Relaxed surfaces of CdPt (P4/mmm)

Miller indices refer to the conventional cell with roughly a = 3.0 Å, c = 3.8 Å. A slab's termination, or an adsorbate's site, needn't be the most stable one. Unless it was free, the lattice is the bulk crystal's, which may come from another functional.

A (101) slab (4 Cd and 4 Pt atoms), relaxed in r2SCAN:
8
Lattice="2.9776 0 0 0 4.8577 0 0 0 21.4379" pbc="T T F"
Cd 0 3.017 7.047
Pt 1.489 0.58 7.332
Pt 1.489 3.626 9.524
Cd 0 1.242 9.583
Pt 1.489 1.821 11.914
Cd 0 4.205 11.855
Pt 1.489 0.009 14.106
Cd 0 2.43 14.391

A (101) slab with H added as an adsorbate (16 Cd, 1 H and 16 Pt atoms), relaxed in r2SCAN with the first 16 atoms held:
33
Lattice="5.9553 4.8577 0 -5.9553 4.8577 0 0 0 21.4379" pbc="T T F"
Cd -2.978 3.017 5.797
Cd 0 3.017 5.797
Cd 2.978 3.017 5.797
Cd 0 7.874 5.797
Pt -4.466 5.438 6.082
Pt -1.489 5.438 6.082
Pt 1.489 5.438 6.082
Pt 4.466 5.438 6.082
Cd 0 1.242 8.333
Pt -1.489 3.626 8.274
Pt 1.489 3.626 8.274
Cd -2.978 6.1 8.333
Cd 0 6.1 8.333
Cd 2.978 6.1 8.333
Pt -1.489 8.484 8.274
Pt 1.489 8.484 8.274
Cd -2.996 4.17 10.593
Cd 0 4.177 10.607
Cd 2.996 4.17 10.593
Cd 0 9.044 10.629
Pt -1.488 1.785 10.688
Pt 1.488 1.785 10.688
Pt -1.488 6.645 10.681
Pt 1.488 6.645 10.681
Pt -1.551 4.776 12.845
Pt 1.551 4.776 12.845
Pt -4.444 4.775 12.938
Pt 4.444 4.775 12.938
Cd 0 2.407 13.133
Cd 0 7.109 13.122
Cd -2.983 7.207 13.179
Cd 2.983 7.207 13.179
H 0 9.469 13.815

A (101) slab with H added as an adsorbate (16 Cd, 1 H and 16 Pt atoms), relaxed in r2SCAN with the first 16 atoms held:
33
Lattice="5.9553 4.8577 0 -5.9553 4.8577 0 0 0 21.4379" pbc="T T F"
Cd -2.978 3.017 5.797
Cd 0 3.017 5.797
Cd 2.978 3.017 5.797
Cd 0 7.874 5.797
Pt -4.466 5.438 6.082
Pt -1.489 5.438 6.082
Pt 1.489 5.438 6.082
Pt 4.466 5.438 6.082
Cd 0 1.242 8.333
Pt -1.489 3.626 8.274
Pt 1.489 3.626 8.274
Cd -2.978 6.1 8.333
Cd 0 6.1 8.333
Cd 2.978 6.1 8.333
Pt -1.489 8.484 8.274
Pt 1.489 8.484 8.274
Cd -2.987 4.171 10.599
Cd 0.003 4.185 10.612
Cd 2.975 4.185 10.612
Cd 0.009 9.029 10.599
Pt -1.494 1.799 10.679
Pt 1.489 1.798 10.681
Pt 1.489 6.602 10.702
Pt -1.484 6.656 10.679
Pt -4.466 4.831 12.857
Pt -1.527 4.836 12.854
Pt 1.489 4.829 12.945
Pt 4.504 4.836 12.854
Cd -0.019 2.397 13.127
Cd -2.959 7.255 13.127
Cd 0.004 7.249 13.164
Cd 2.973 7.249 13.164
H 1.489 4.273 14.429

A (101) slab with S added as an adsorbate (16 Cd, 16 Pt and 1 S atoms), relaxed in r2SCAN with the first 16 atoms held:
33
Lattice="5.9553 4.8577 0 -5.9553 4.8577 0 0 0 21.4379" pbc="T T F"
Cd -2.978 3.017 5.797
Cd 0 3.017 5.797
Cd 2.978 3.017 5.797
Cd 0 7.874 5.797
Pt -4.466 5.438 6.082
Pt -1.489 5.438 6.082
Pt 1.489 5.438 6.082
Pt 4.466 5.438 6.082
Cd 0 1.242 8.333
Pt -1.489 3.626 8.274
Pt 1.489 3.626 8.274
Cd -2.978 6.1 8.333
Cd 0 6.1 8.333
Cd 2.978 6.1 8.333
Pt -1.489 8.484 8.274
Pt 1.489 8.484 8.274
Cd -0.04 4.178 10.579
Cd 2.978 4.164 10.606
Cd 0.04 9.035 10.579
Pt -1.515 1.797 10.691
Pt 1.453 1.78 10.683
Cd -2.978 4.2 10.671
Pt -1.453 6.637 10.683
Pt 1.515 6.655 10.691
Pt 1.38 4.766 12.828
Pt 4.575 4.766 12.828
Pt -4.476 4.903 12.975
Pt -1.48 4.903 12.975
Cd -0.024 2.397 13.145
Cd 2.978 2.484 13.134
Cd 0.024 7.254 13.145
Cd 2.978 6.931 13.217
S -2.978 4.188 14.602

A (101) slab with S added as an adsorbate (16 Cd, 16 Pt and 1 S atoms), relaxed in r2SCAN with the first 16 atoms held:
33
Lattice="5.9553 4.8577 0 -5.9553 4.8577 0 0 0 21.4379" pbc="T T F"
Cd -2.978 3.017 5.797
Cd 0 3.017 5.797
Cd 2.978 3.017 5.797
Cd 0 7.874 5.797
Pt -4.466 5.438 6.082
Pt -1.489 5.438 6.082
Pt 1.489 5.438 6.082
Pt 4.466 5.438 6.082
Cd 0 1.242 8.333
Pt -1.489 3.626 8.274
Pt 1.489 3.626 8.274
Cd -2.978 6.1 8.333
Cd 0 6.1 8.333
Cd 2.978 6.1 8.333
Pt -1.489 8.484 8.274
Pt 1.489 8.484 8.274
Cd -2.997 4.173 10.62
Cd 0 4.17 10.584
Cd 2.978 4.17 10.584
Cd 0.02 9.031 10.62
Pt -1.498 1.798 10.695
Pt 1.489 1.759 10.673
Pt -1.48 6.656 10.695
Pt 1.489 6.65 10.703
Pt -1.47 4.794 12.832
Pt 1.489 4.751 12.83
Pt 4.448 4.794 12.832
Pt -4.466 4.952 12.91
Cd -0.007 2.4 13.152
Cd -0.064 7.13 13.211
Cd 3.041 7.13 13.211
Cd -2.97 7.258 13.152
S 1.489 8.409 14.749

A (101) slab (16 Cd and 16 Pt atoms), relaxed in r2SCAN with the first 16 atoms held:
32
Lattice="5.9553 4.8577 0 -5.9553 4.8577 0 0 0 21.4379" pbc="T T F"
Cd -2.978 3.017 5.797
Cd 0 3.017 5.797
Cd 2.978 3.017 5.797
Cd 0 7.874 5.797
Pt -4.466 5.438 6.082
Pt -1.489 5.438 6.082
Pt 1.489 5.438 6.082
Pt 4.466 5.438 6.082
Cd 0 1.242 8.333
Pt -1.489 3.626 8.274
Pt 1.489 3.626 8.274
Cd -2.978 6.1 8.333
Cd 0 6.1 8.333
Cd 2.978 6.1 8.333
Pt -1.489 8.484 8.274
Pt 1.489 8.484 8.274
Cd -2.978 4.216 10.601
Cd 0 4.216 10.603
Cd 2.978 4.215 10.604
Cd 0 9.074 10.603
Pt -1.49 1.831 10.669
Pt 1.488 1.831 10.672
Pt -1.488 6.689 10.672
Pt 1.49 6.689 10.669
Pt -4.46 4.869 12.848
Pt -1.495 4.869 12.848
Pt 1.484 4.864 12.85
Pt 4.471 4.864 12.85
Cd -0.001 2.434 13.147
Cd 0.001 7.291 13.147
Cd 2.978 7.281 13.145
Cd 2.978 2.437 13.151
